Relaxed point defects in Cd2Ta2O7 (Fd-3m)

Each is one defect in a periodic cell, named by the atoms that it adds and removes. Nearby atoms may have rearranged, and its site needn't be the most stable one. Unless it was free, the lattice is the bulk crystal's, which may come from another functional.

One O vacancy (Cd16O55Ta16, charge +2), relaxed in r2SCAN:
87
Lattice="0 10.391 0 -10.391 0 0 0 0 10.391" pbc="T T T"
Ta -5.226 0.016 0.011
Ta -2.574 2.587 0.014
Ta -10.378 5.166 0.014
Ta -7.801 7.814 0.01
O -1.336 3.932 0.767
O -6.47 9.066 0.769
O -6.161 1.297 1.299
O -1.653 1.31 1.307
O -3.908 3.227 1.294
O -9.105 4.235 1.315
O -7.168 6.495 1.306
O -3.896 6.498 1.297
O -0.62 6.5 1.29
O -9.093 8.745 1.291
O -3.901 9.776 1.298
O -6.482 3.919 1.821
O -1.33 9.069 1.818
Ta -2.57 0.013 2.587
Ta -5.227 2.59 2.585
Ta -7.809 5.171 2.593
Cd -2.634 5.241 2.617
Ta -10.38 7.83 2.578
Cd -5.155 7.755 2.62
Cd -7.623 10.237 2.742
Cd -0.154 2.761 2.755
O -3.905 1.299 3.213
O -9.101 6.494 3.214
O -1.336 0.773 3.932
O -6.475 1.83 3.92
O -8.562 3.93 3.937
O -4.552 3.879 3.878
O -6.517 5.845 3.886
O -1.287 7.145 3.868
O -9.62 9.068 3.918
O -3.253 9.11 3.877
O -1.417 4.017 4.012
O -6.378 8.976 4.013
O -9.101 1.306 4.247
O -3.901 6.494 4.473
Ta -10.379 0.012 5.166
Ta -7.805 2.583 5.17
Cd -2.635 2.621 5.236
Ta -5.203 5.189 5.195
Cd -0.02 5.234 5.231
Cd -7.772 7.762 5.242
Ta -2.592 7.796 5.187
Cd -5.16 10.369 5.236
O -1.28 9.106 5.844
O -6.51 3.875 5.855
O -7.166 1.292 6.492
O -3.897 1.298 6.494
O -0.62 1.29 6.502
O -9.088 3.217 6.506
O -3.891 4.471 6.49
O -9.091 6.491 6.495
O -5.918 6.492 6.498
O -1.875 6.489 6.486
O -3.895 8.514 6.494
O -9.088 9.766 6.487
O -1.28 3.873 7.142
O -6.512 9.104 7.143
Cd -2.633 10.371 7.749
Ta -7.807 0.01 7.821
Ta -10.378 2.583 7.825
Cd -5.161 2.612 7.759
Cd -7.774 5.227 7.756
Ta -2.59 5.187 7.798
Cd -0.021 7.749 7.755
Ta -5.198 7.799 7.799
O -3.886 6.499 8.515
O -9.108 1.274 8.746
O -6.375 4.014 8.975
O -1.414 8.975 8.97
O -6.472 0.775 9.064
O -1.329 1.831 9.071
O -9.61 3.906 9.08
O -3.253 3.882 9.108
O -1.269 5.84 9.099
O -6.5 7.133 9.116
O -8.555 9.051 9.057
O -4.547 9.111 9.111
O -3.903 1.303 9.765
O -9.082 6.481 9.766
Cd -0.149 10.238 10.217
Cd -7.629 2.772 10.255
Cd -5.154 5.235 10.368
Cd -2.637 7.762 10.37

One O vacancy (Cd16O55Ta16, charge +1, atomic moments summing to 0.5 μB), relaxed in r2SCAN:
87
Lattice="0 10.391 0 -10.391 0 0 0 0 10.391" pbc="T T T"
Ta -5.211 0.011 0.005
Ta -2.583 2.594 0.009
Ta -10.381 5.18 0.008
Ta -7.796 7.806 0.005
O -1.316 3.917 0.74
O -6.488 9.089 0.738
O -6.041 1.308 1.288
O -1.772 1.308 1.31
O -3.902 3.267 1.298
O -9.098 4.357 1.309
O -7.129 6.503 1.311
O -3.898 6.497 1.3
O -0.662 6.502 1.287
O -9.097 8.625 1.29
O -3.903 9.734 1.299
O -6.489 3.914 1.851
O -1.32 9.082 1.853
Ta -2.587 0.009 2.594
Ta -5.214 2.595 2.588
Ta -7.804 5.186 2.597
Cd -2.621 5.222 2.613
Ta -10.387 7.815 2.586
Cd -5.174 7.77 2.616
Cd -0.082 2.687 2.679
Cd -7.702 10.313 2.67
O -3.91 1.297 3.257
O -9.101 6.496 3.258
O -1.327 0.741 3.922
O -6.495 1.86 3.897
O -8.535 3.915 3.918
O -4.526 3.887 3.887
O -6.511 5.871 3.898
O -1.298 7.116 3.876
O -9.654 9.083 3.904
O -3.281 9.1 3.888
O -1.366 3.963 3.96
O -6.432 9.03 3.959
O -9.106 1.307 4.366
O -3.903 6.493 4.48
Ta -10.387 0.006 5.181
Ta -7.801 2.59 5.18
Cd -2.622 2.615 5.221
Ta -5.201 5.189 5.198
Cd -0.015 5.219 5.215
Cd -7.778 7.775 5.225
Ta -2.594 7.795 5.188
Cd -5.174 10.374 5.217
O -6.502 3.881 5.88
O -1.289 9.094 5.871
O -7.129 1.288 6.485
O -3.897 1.295 6.495
O -0.662 1.288 6.506
O -9.089 3.256 6.503
O -3.891 4.473 6.49
O -9.092 6.491 6.496
O -5.912 6.488 6.503
O -1.88 6.485 6.484
O -3.895 8.505 6.495
O -9.088 9.723 6.486
O -1.289 3.879 7.117
O -6.503 9.092 7.115
Ta -7.8 0.004 7.806
Ta -10.381 2.588 7.813
Cd -5.172 2.61 7.772
Cd -7.776 5.215 7.771
Ta -2.592 5.19 7.796
Ta -5.195 7.796 7.799
Cd -0.017 7.766 7.769
Cd -2.617 10.373 7.766
O -3.884 6.498 8.511
O -9.097 1.283 8.63
O -6.424 3.963 9.025
O -1.361 9.028 9.026
O -6.478 0.745 9.069
O -1.308 1.858 9.09
O -9.64 3.896 9.091
O -3.277 3.89 9.101
O -1.276 5.867 9.089
O -6.491 7.109 9.111
O -8.528 9.068 9.071
O -4.518 9.103 9.102
O -3.897 1.302 9.726
O -9.08 6.484 9.726
Cd -7.702 2.691 10.316
Cd -0.075 10.311 10.298
Cd -5.169 5.219 10.374
Cd -2.622 7.774 10.376

One Ta vacancy (Cd16O56Ta15, charge -5), loosely relaxed in r2SCAN:
87
Lattice="0 10.391 0 -10.391 0 0 0 0 10.391" pbc="T T T"
Ta -2.603 2.601 0
Ta -0.001 5.195 0.001
Ta -7.788 7.787 0
Ta -5.195 10.389 0.002
Cd 0.001 10.39 0
Cd -7.756 2.634 0.055
O -1.288 3.882 0.729
O -6.508 9.102 0.729
O -3.953 3.258 1.213
O -7.132 6.438 1.214
O -3.914 6.475 1.237
O -9.085 1.304 1.308
O -5.883 1.291 1.309
O -1.864 1.308 1.303
O -9.099 4.508 1.308
O -0.727 6.523 1.274
O -9.082 8.525 1.303
O -3.867 9.663 1.276
O -6.496 3.894 1.909
O -1.297 9.093 1.863
Ta -2.596 0.002 2.6
Cd -7.752 0.058 2.635
Cd -10.334 2.637 2.633
Ta -10.388 7.792 2.6
Ta -5.149 2.679 2.679
Ta -7.712 5.24 2.677
Cd -2.726 5.196 2.726
Cd -5.197 7.662 2.724
O -3.941 1.219 3.254
O -9.172 6.446 3.254
O -4.221 3.802 3.793
O -6.591 6.168 3.793
O -1.273 0.732 3.873
O -6.476 1.916 3.917
O -8.475 3.912 3.916
O -1.237 3.913 3.914
O -1.213 7.135 3.943
O -9.659 9.115 3.873
O -6.476 9.153 3.913
O -3.254 9.181 3.946
O -3.793 6.6 4.209
O -9.086 1.301 4.514
Ta -2.675 7.715 5.147
Ta -10.388 0.001 5.196
Ta -7.71 2.68 5.246
Cd -2.733 2.727 5.19
Cd -0.001 5.193 5.198
Cd -7.663 7.658 5.19
Cd -5.194 10.388 5.198
O -1.297 9.09 5.88
O -6.593 3.8 6.177
O -7.132 1.221 6.455
O -3.913 1.235 6.478
O -0.728 1.277 6.518
O -9.172 3.257 6.452
O -9.154 6.477 6.477
O -1.916 6.479 6.477
O -3.909 8.475 6.479
O -9.111 9.662 6.519
O -3.793 4.215 6.592
O -6.173 6.6 6.59
O -1.209 3.951 7.138
O -6.438 9.183 7.14
Cd -5.194 2.727 7.662
Ta -2.678 5.147 7.711
Cd -7.661 5.199 7.664
Ta -5.242 7.713 7.712
Ta -7.791 -0.001 7.793
Ta 0 2.598 7.793
Cd -0.055 7.755 7.757
Cd -2.636 10.334 7.759
O -9.091 1.3 8.533
O -3.902 6.488 8.475
O -6.523 0.728 9.124
O -1.309 1.867 9.087
O -9.664 3.867 9.123
O -1.299 5.885 9.088
O -8.524 9.083 9.088
O -4.505 9.091 9.091
O -1.304 9.086 9.083
O -6.476 3.914 9.15
O -3.26 3.948 9.174
O -6.443 7.13 9.172
O -3.88 1.281 9.663
O -9.108 6.51 9.662
Cd -2.635 7.756 10.333
Cd -5.193 5.193 10.389

One Ta vacancy (Cd16O56Ta15, charge -4, atomic moments summing to 0.9 μB), loosely relaxed in r2SCAN:
87
Lattice="0 10.391 0 -10.391 0 0 0 0 10.391" pbc="T T T"
Ta -2.599 2.597 0
Ta -0.002 5.196 0.001
Ta -7.793 7.791 -0.001
Cd -10.389 10.389 0.002
Ta -5.195 10.388 0.002
Cd -7.76 2.631 0.054
O -1.294 3.887 0.728
O -6.502 9.095 0.729
O -3.947 3.261 1.222
O -7.13 6.443 1.222
O -3.911 6.479 1.232
O -9.083 1.308 1.311
O -5.881 1.292 1.314
O -1.861 1.309 1.302
O -9.098 4.508 1.312
O -0.727 6.524 1.273
O -9.082 8.528 1.301
O -3.867 9.663 1.276
O -6.486 3.903 1.924
O -1.292 9.098 1.856
Ta -2.591 0.001 2.595
Cd -7.757 0.06 2.634
Cd -10.332 2.633 2.633
Ta -10.388 7.799 2.595
Ta -5.146 2.671 2.674
Ta -7.72 5.241 2.673
Cd -2.711 5.197 2.71
Cd -5.197 7.678 2.708
O -3.934 1.224 3.256
O -9.169 6.453 3.255
O -4.205 3.8 3.8
O -6.592 6.183 3.801
O -1.275 0.731 3.876
O -6.465 1.926 3.93
O -8.466 3.922 3.928
O -1.232 3.91 3.911
O -1.224 7.133 3.93
O -9.659 9.112 3.876
O -6.48 9.159 3.91
O -3.257 9.17 3.934
O -3.801 6.593 4.201
O -9.082 1.304 4.516
Ta -2.671 7.719 5.142
Ta -10.388 0.001 5.195
Cd -2.708 2.703 5.19
Cd -0.001 5.193 5.198
Cd -7.687 7.682 5.189
Cd -5.194 10.388 5.198
Ta -7.714 2.676 5.252
O -1.3 9.086 5.879
O -6.584 3.809 6.184
O -7.129 1.232 6.469
O -3.909 1.231 6.481
O -0.727 1.28 6.516
O -9.161 3.26 6.465
O -9.159 6.481 6.48
O -1.925 6.468 6.464
O -3.919 8.466 6.467
O -9.108 9.663 6.516
O -3.79 4.201 6.582
O -6.187 6.6 6.579
O -1.214 3.943 7.137
O -6.446 9.178 7.137
Cd -5.194 2.713 7.677
Ta -2.67 5.145 7.716
Cd -7.676 5.199 7.678
Ta -5.244 7.721 7.716
Ta -7.797 0 7.799
Ta 0.001 2.592 7.798
Cd -0.056 7.76 7.759
Cd -2.63 10.334 7.76
O -9.095 1.295 8.54
O -3.914 6.476 8.46
O -6.523 0.725 9.126
O -1.31 1.863 9.088
O -9.666 3.867 9.124
O -1.302 5.883 9.085
O -8.527 9.082 9.089
O -4.506 9.088 9.087
O -1.306 9.084 9.081
O -6.479 3.911 9.155
O -3.264 3.94 9.163
O -6.452 7.126 9.161
O -3.885 1.285 9.665
O -9.104 6.505 9.663
Cd -2.632 7.759 10.333
Cd -5.193 5.193 10.389

One interstitial O atom (Cd16O57Ta16, charge -2), loosely relaxed in r2SCAN:
89
Lattice="0 10.391 0 -10.391 0 0 0 0 10.391" pbc="T T T"
Ta -5.164 0.053 0.007
Ta -2.624 2.679 0.026
Ta -10.338 5.226 0.006
Ta -7.711 7.766 0.025
Cd -0.022 10.368 0.038
O -1.339 4.001 0.709
O -6.391 9.052 0.708
O -0.736 6.635 1.158
O -3.757 9.654 1.16
O -9.121 1.269 1.287
O -1.899 1.412 1.342
O -3.94 3.384 1.341
O -7.007 6.451 1.341
O -3.885 6.506 1.283
O -8.979 8.491 1.338
O -5.789 1.242 1.374
O -9.15 4.603 1.376
O -6.873 3.519 1.628
O -1.174 9.218 1.892
Cd -7.701 0.098 2.544
Cd -10.291 2.689 2.544
Ta -2.604 0.053 2.568
Cd -2.548 5.222 2.569
Ta -10.337 7.788 2.566
Cd -5.166 7.845 2.568
Ta -5.256 2.766 2.658
Ta -7.624 5.135 2.658
O -5.669 4.723 3.07
O -3.974 1.241 3.19
O -9.148 6.419 3.19
O -1.189 3.948 3.843
O -1.338 7.084 3.792
O -3.306 9.053 3.794
O -6.442 9.201 3.843
O -6.521 1.891 3.92
O -8.499 3.873 3.922
O -1.361 0.708 3.965
O -9.682 9.033 3.962
O -4.227 3.517 4.274
O -6.872 6.165 4.275
O -3.939 6.451 4.408
O -9.123 1.271 4.513
Ta -5.254 5.134 5.026
Cd -5.142 0.098 5.101
Cd -10.293 5.249 5.101
Ta -2.624 7.766 5.112
Ta -7.823 2.567 5.226
Cd -2.476 2.583 5.213
Cd -7.809 7.916 5.213
Ta -0.03 10.36 5.205
O -6.52 3.871 5.901
O -1.341 9.048 5.864
O -1.898 6.452 6.381
O -3.936 8.49 6.382
O -0.72 1.244 6.549
O -7.111 1.269 6.523
O -3.887 1.268 6.523
O -9.12 3.279 6.525
O -9.121 6.503 6.523
O -9.143 9.67 6.545
O -3.971 4.602 6.551
O -5.788 6.418 6.55
O -1.358 3.829 7.084
O -6.56 9.032 7.084
Cd -5.143 2.69 7.691
Cd -7.7 5.247 7.692
Ta -2.605 5.225 7.738
Ta -5.165 7.786 7.738
Ta -0.03 2.588 7.824
Cd -0.023 7.752 7.814
Ta -7.801 10.359 7.823
Cd -2.638 10.366 7.814
O -9.145 1.244 8.513
O -3.757 6.633 8.53
O -6.443 3.947 8.981
O -1.174 5.899 8.967
O -4.49 9.215 8.968
O -1.339 1.929 9.137
O -3.306 3.999 9.131
O -6.39 7.083 9.131
O -8.46 9.049 9.134
O -1.281 9.108 9.073
O -6.56 0.708 9.151
O -9.681 3.829 9.153
O -3.936 1.41 9.694
O -8.978 6.453 9.693
Cd -7.808 2.581 10.269
Cd -5.171 5.22 10.341
Cd -2.586 7.804 10.375

One interstitial O atom (Cd16O57Ta16, charge -1, atomic moments summing to 0.9 μB), loosely relaxed in r2SCAN:
89
Lattice="0 10.391 0 -10.391 0 0 0 0 10.391" pbc="T T T"
Ta -2.627 2.679 0.021
Ta -10.339 5.221 0.017
Ta -7.709 7.757 0.034
Cd -0.016 10.371 0.023
O -1.345 4.008 0.713
O -6.378 9.049 0.703
O -0.727 6.65 1.141
O -3.745 9.676 1.136
O -9.117 1.271 1.284
O -1.906 1.422 1.338
O -3.951 3.39 1.337
O -3.893 6.502 1.289
O -5.814 1.243 1.358
O -9.157 4.595 1.39
O -6.987 6.437 1.351
O -8.965 8.483 1.351
O -6.844 3.567 1.61
O -1.165 9.222 1.891
Cd -7.734 0.062 2.546
Cd -10.31 2.66 2.549
Ta -2.592 0.038 2.556
Ta -5.256 2.697 2.627
Cd -2.581 5.206 2.585
Ta -10.34 7.775 2.569
Cd -5.19 7.817 2.588
Ta -7.64 5.129 2.662
O -3.975 1.24 3.201
O -5.644 4.62 3.189
O -9.157 6.402 3.197
O -1.344 7.079 3.784
O -3.307 9.053 3.776
O -6.462 9.193 3.849
O -1.352 0.717 3.947
O -6.502 1.898 3.928
O -8.492 3.869 3.926
O -1.202 3.922 3.869
O -9.685 9.033 3.957
O -4.129 3.58 4.204
O -6.843 6.192 4.218
O -3.946 6.454 4.402
O -9.112 1.269 4.507
Cd -5.153 0.067 5.11
Cd -10.309 5.243 5.129
Ta -5.251 5.168 5.101
Ta -2.626 7.772 5.113
Ta -7.82 2.561 5.233
Cd -2.451 2.565 5.226
Cd -7.815 7.907 5.215
Ta -0.027 10.361 5.197
O -6.502 3.866 5.894
O -1.349 9.059 5.855
O -1.903 6.454 6.37
O -3.95 8.503 6.364
O -7.102 1.268 6.526
O -3.878 1.306 6.487
O -0.741 1.266 6.525
O -9.112 3.286 6.526
O -3.97 4.59 6.548
O -5.816 6.437 6.546
O -9.114 6.51 6.52
O -9.156 9.673 6.548
O -1.35 3.844 7.075
O -6.564 9.039 7.077
Cd -5.153 2.681 7.727
Cd -7.731 5.247 7.731
Ta -5.165 7.802 7.749
Ta -0.027 2.594 7.823
Ta -2.589 5.237 7.755
Cd -0.015 7.769 7.813
Ta -7.807 10.357 7.826
Cd -2.616 10.381 7.802
O -9.158 1.24 8.508
O -3.746 6.654 8.505
O -4.487 9.241 8.942
O -6.46 3.943 8.989
O -1.164 5.901 8.96
O -6.566 0.713 9.147
O -1.351 1.937 9.124
O -3.306 4.016 9.129
O -6.377 7.09 9.133
O -8.453 9.041 9.138
O -1.285 9.109 9.075
O -9.685 3.831 9.152
O -3.952 1.429 9.679
O -8.963 6.438 9.699
Cd -7.813 2.578 10.279
Ta -5.167 0.044 10.384
Cd -5.19 5.204 10.363
Cd -2.585 7.799 10.385

One interstitial Cd atom (Cd17O56Ta16, charge +2), loosely relaxed in r2SCAN:
89
Lattice="0 10.391 0 -10.391 0 0 0 0 10.391" pbc="T T T"
Ta -0.083 5.107 0.123
O -1.41 3.764 0.639
O -6.582 9.004 0.676
O -2 1.174 1.097
O -3.991 3.196 1.128
O -9.012 1.189 1.207
O -7.131 6.425 1.231
O -3.977 6.552 1.239
O -9.158 8.445 1.231
O -5.953 1.212 1.294
O -3.985 9.622 1.276
O -9.196 4.449 1.463
O -0.734 6.371 1.473
O -1.358 8.979 1.839
O -6.592 3.834 1.852
Ta -5.29 2.565 2.522
Cd -5.28 7.807 2.542
Cd -7.767 10.285 2.531
Ta -2.636 10.268 2.503
Ta -7.756 5.241 2.622
Ta -10.345 7.817 2.624
Cd -9.808 2.584 2.683
Cd -2.216 2.888 2.666
Cd -2.593 5.701 2.722
O -3.851 1.329 3.163
O -9.022 6.558 3.354
O -1.244 0.768 3.682
O -4.429 3.938 3.721
O -6.393 5.902 3.819
O -9.684 9.193 3.814
O -6.421 1.878 3.935
O -6.489 9.09 3.885
O -3.32 9.151 3.917
O -8.417 3.96 4.005
O -1.232 7.182 4.011
O -1.269 4.048 4.098
O -9.01 1.373 4.466
O -3.822 6.572 4.478
Cd -5.174 0.019 5.145
Ta -0.021 0.133 5.098
Ta -5.071 5.184 5.113
Cd -7.767 7.821 5.208
Ta -7.675 2.622 5.276
Cd -10.285 5.297 5.262
Ta -2.574 7.91 5.273
Cd -2.519 2.711 5.586
O -6.295 3.843 5.878
O -1.366 9.31 5.865
O -0.639 1.52 6.318
O -3.702 4.57 6.355
O -5.858 6.453 6.407
O -9.147 9.734 6.399
O -7.068 1.265 6.522
O -3.924 1.283 6.507
O -9.038 6.552 6.545
O -3.937 8.531 6.511
O -8.915 3.353 6.621
O -1.845 6.683 6.627
O -6.567 9.029 7.048
O -1.152 4.057 7.142
Ta -5.264 7.736 7.744
Ta -7.87 10.321 7.742
Cd -5.262 2.546 7.782
Ta -10.315 2.646 7.804
Cd -7.776 5.204 7.817
Ta -2.551 5.288 7.818
Cd -10.389 7.811 7.817
Cd -2.66 10.331 7.779
O -9.169 1.222 8.472
O -3.962 6.451 8.485
O -1.384 1.846 8.889
O -3.354 3.842 8.919
O -6.588 7.016 9.009
O -8.578 8.987 9.003
O -6.616 0.638 9.104
O -6.495 3.873 9.075
O -4.563 9.003 9.092
O -1.336 9.087 9.07
O -9.7 3.794 9.24
O -1.391 5.892 9.248
O -4.019 1.207 9.561
O -9.185 6.385 9.726
Ta -2.708 2.493 10.135
Cd -7.771 2.524 10.298
Ta -7.881 7.705 10.314
Cd -2.673 7.806 10.311
Ta -5.309 10.296 10.347
Cd -5.197 5.155 10.374
Cd -0.048 10.379 10.361

One interstitial Cd atom (Cd17O56Ta16, charge +1, atomic moments summing to 0.7 μB), relaxed in r2SCAN:
89
Lattice="0 10.391 0 -10.391 0 0 0 0 10.391" pbc="T T T"
Ta -0.034 5.109 0.081
O -1.273 3.701 0.571
O -6.611 9.078 0.67
O -8.87 1.072 1.062
O -1.981 1.097 1.065
O -9.182 8.432 1.245
O -5.888 1.287 1.301
O -3.812 3.226 1.268
O -9.036 4.455 1.307
O -7.097 6.5 1.252
O -3.967 6.541 1.268
O -4.023 9.605 1.275
O -0.701 6.287 1.486
O -6.428 3.915 1.85
O -1.404 8.887 1.824
Cd -9.596 2.497 2.5
Cd -7.74 10.234 2.524
Ta -2.65 10.224 2.489
Ta -5.172 2.601 2.579
Ta -7.712 5.238 2.587
Ta -10.369 7.76 2.631
Cd -5.253 7.801 2.574
Cd -1.824 2.77 2.734
Cd -2.662 5.582 2.741
O -3.757 1.346 3.194
O -9.048 6.483 3.331
O -1.229 0.595 3.662
O -9.663 9.107 3.842
O -6.384 1.872 3.932
O -8.365 3.895 3.89
O -4.491 3.928 3.864
O -6.422 5.938 3.856
O -6.487 9.07 3.903
O -3.364 9.115 3.905
O -1.265 7.19 4.013
O -1.603 4.262 4.237
O -8.999 1.31 4.445
O -3.867 6.562 4.535
Ta -0.019 0.097 5.094
Cd -5.198 0.004 5.172
Ta -7.694 2.601 5.232
Ta -5.14 5.222 5.187
Cd -10.352 5.267 5.244
Cd -7.809 7.821 5.208
Ta -2.592 7.894 5.276
Cd -2.653 2.755 5.558
O -6.401 3.882 5.914
O -1.375 9.281 5.892
O -0.686 1.518 6.251
O -9.155 9.698 6.415
O -7.083 1.278 6.514
O -3.96 1.286 6.524
O -9.017 3.349 6.49
O -3.841 4.576 6.496
O -9.083 6.533 6.519
O -5.925 6.495 6.464
O -3.958 8.557 6.511
O -1.894 6.667 6.639
O -6.574 9.061 7.057
O -1.247 4.04 7.156
Ta -10.364 2.65 7.741
Ta -7.883 10.343 7.741
Cd -5.252 2.586 7.786
Cd -7.807 5.218 7.798
Ta -5.263 7.788 7.777
Cd -0.014 7.808 7.799
Cd -2.67 10.348 7.788
Ta -2.587 5.293 7.861
O -9.192 1.252 8.42
O -3.964 6.512 8.533
O -1.411 1.846 8.853
O -3.368 3.898 9.039
O -6.581 7.065 9.038
O -8.593 9.035 9.025
O -6.626 0.677 9.094
O -9.673 3.849 9.104
O -6.488 3.917 9.053
O -4.567 9.079 9.085
O -1.346 9.076 9.057
O -1.383 5.915 9.253
O -4.033 1.274 9.58
O -9.168 6.43 9.685
Cd -7.739 2.544 10.232
Ta -2.666 2.501 10.19
Ta -7.885 7.741 10.327
Cd -2.667 7.802 10.334
Cd -0.036 10.347 10.33
Cd -5.19 5.17 10.385
Ta -5.319 10.364 10.363

One interstitial Ta atom (Cd16O56Ta17, charge +5), loosely relaxed in r2SCAN:
89
Lattice="0 10.391 0 -10.391 0 0 0 0 10.391" pbc="T T T"
Ta -0.079 5.119 0.202
O -6.576 9.009 0.63
O -1.469 3.738 1.095
O -8.972 1.164 1.154
O -5.939 1.214 1.237
O -7.129 6.448 1.219
O -4.035 6.616 1.152
O -9.138 8.46 1.219
O -3.979 9.65 1.239
O -2.024 1.322 1.291
O -3.881 3.169 1.284
O -9.157 4.471 1.513
O -0.729 6.44 1.507
O -6.546 3.873 1.831
O -1.318 9.052 1.836
Ta -5.411 2.507 2.473
Cd -5.336 7.797 2.504
Ta -2.69 10.181 2.477
Cd -7.789 10.255 2.505
Cd -9.788 2.573 2.587
Ta -7.739 5.279 2.641
Cd -2.625 5.803 2.585
Ta -10.307 7.851 2.641
Ta -2.404 2.797 2.739
O -3.843 1.357 3.164
O -8.876 6.711 3.356
O -1.423 1.146 3.702
O -4.048 3.778 3.693
O -6.213 5.765 3.73
O -9.818 9.372 3.736
O -1.316 3.874 3.838
O -6.483 1.872 3.894
O -6.517 9.071 3.863
O -3.322 9.109 3.898
O -8.445 4.078 4.074
O -1.119 7.141 4.071
O -9.095 1.502 4.466
O -3.697 6.495 4.462
Ta -0.06 0.229 5.094
Ta -4.969 5.14 5.093
Cd -10.33 5.258 5.247
Cd -7.776 7.82 5.21
Cd -5.242 10.345 5.193
Ta -7.704 2.665 5.278
Ta -2.53 7.882 5.277
Cd -2.608 2.584 5.755
O -6.203 3.785 5.778
O -1.409 9.38 5.781
O -5.754 6.383 6.346
O -9.202 9.835 6.347
O -0.706 1.544 6.402
O -3.646 4.489 6.392
O -7.097 1.25 6.461
O -9.043 6.545 6.52
O -3.944 8.487 6.463
O -4.021 1.174 6.602
O -8.859 3.368 6.706
O -1.827 6.723 6.702
O -6.606 8.98 6.996
O -1.09 4.102 7.119
Ta -5.265 7.708 7.69
Ta -7.878 10.321 7.69
Cd -5.321 2.527 7.789
Ta -10.3 2.659 7.836
Cd -7.763 5.228 7.781
Ta -2.536 5.284 7.831
Cd -10.36 7.823 7.782
Cd -2.666 10.266 7.789
O -9.131 1.239 8.459
O -3.959 6.448 8.455
O -6.572 0.645 9.021
O -1.331 1.838 9.006
O -3.354 3.858 8.998
O -6.608 7.002 8.962
O -8.585 8.98 8.963
O -4.549 9.009 9.023
O -6.523 3.881 9.054
O -1.314 9.064 9.055
O -9.832 3.741 9.373
O -1.456 5.756 9.369
O -3.97 1.22 9.638
O -9.227 6.362 9.795
Ta -2.7 2.495 10.134
Cd -7.798 2.524 10.241
Cd -2.672 7.788 10.239
Cd -5.258 5.22 10.314
Ta -7.89 7.698 10.293
Cd -10.365 10.33 10.314
Ta -5.325 10.259 10.262

O in place of one Cd atom (Cd15O57Ta16, charge +2), loosely relaxed in r2SCAN:
88
Lattice="0 10.391 0 -10.391 0 0 0 0 10.391" pbc="T T T"
Ta -10.306 5.137 0.026
Cd -5.07 5.207 0.004
Ta -5.295 0.098 0.052
Ta -2.488 2.519 0.099
Cd -2.703 7.766 0.142
O -10.343 9.864 0.378
O -6.856 9.455 0.72
O -1.03 3.718 0.792
O -9.503 8.632 0.928
O -6.015 1.656 1.08
O -8.811 4.466 1.162
O -0.652 6.387 1.327
O -3.74 3.321 1.406
O -3.934 6.491 1.419
O -7.192 6.837 1.411
O -1.863 1.27 1.497
O -4.21 9.796 1.551
O -6.262 4.246 1.923
O -1.683 8.873 2.005
Ta -5.194 2.709 2.573
Ta -7.747 5.331 2.574
Ta -0.157 7.764 2.634
Cd -2.688 5.227 2.723
Cd -5.206 7.778 2.695
Ta -2.725 10.372 2.705
Cd -0.317 2.584 2.816
Cd -7.694 10.314 2.835
O -9.081 6.653 3.237
O -4.028 1.344 3.368
O -9.719 9.261 3.595
O -6.668 1.967 3.652
O -8.524 4.072 3.85
O -1.441 0.719 4.048
O -4.533 3.925 3.989
O -1.428 3.993 4.034
O -6.485 6.011 3.976
O -1.304 7.035 3.955
O -6.403 9.053 4.025
O -9.211 1.42 4.207
O -3.323 9.152 4.152
O -3.865 6.527 4.613
Ta -7.852 2.675 5.089
Cd -5.141 0.038 5.247
Cd -2.689 2.651 5.248
Cd -7.741 7.766 5.222
Ta -10.363 10.388 5.151
Ta -5.218 5.243 5.262
Cd 0.001 5.162 5.254
Ta -2.559 7.787 5.338
O -1.029 8.931 5.846
O -6.591 3.973 5.854
O -8.825 9.772 6.199
O -7.029 1.357 6.284
O -9.2 3.227 6.355
O -3.874 1.345 6.545
O -9.024 6.447 6.456
O -0.579 1.123 6.607
O -3.94 4.496 6.605
O -1.827 6.43 6.57
O -5.832 6.543 6.629
O -3.604 8.542 6.792
O -1.311 3.801 7.138
O -6.218 9.2 7.09
Ta -7.677 0.059 7.651
Cd -5.174 2.649 7.744
Ta -10.348 2.544 7.827
Cd -7.717 5.255 7.767
Cd -10.37 7.573 7.765
Cd -2.616 0.148 7.885
Ta -2.576 5.121 7.868
Ta -5.075 7.84 7.893
O -8.852 1.389 8.469
O -3.787 6.503 8.627
O -8.314 8.997 8.768
O -6.313 0.794 8.914
O -9.56 3.881 9.042
O -6.331 4.056 8.976
O -1.271 1.887 9.095
O -1.19 5.806 9.115
O -1.363 8.945 9.06
O -3.208 3.876 9.235
O -6.386 7.141 9.215
O -4.502 9.06 9.348
O -0.168 9.818 9.49
O -9.043 6.512 9.669
O -3.77 1.215 9.839
Cd -7.644 2.774 10.127
Ta -7.797 7.878 10.272
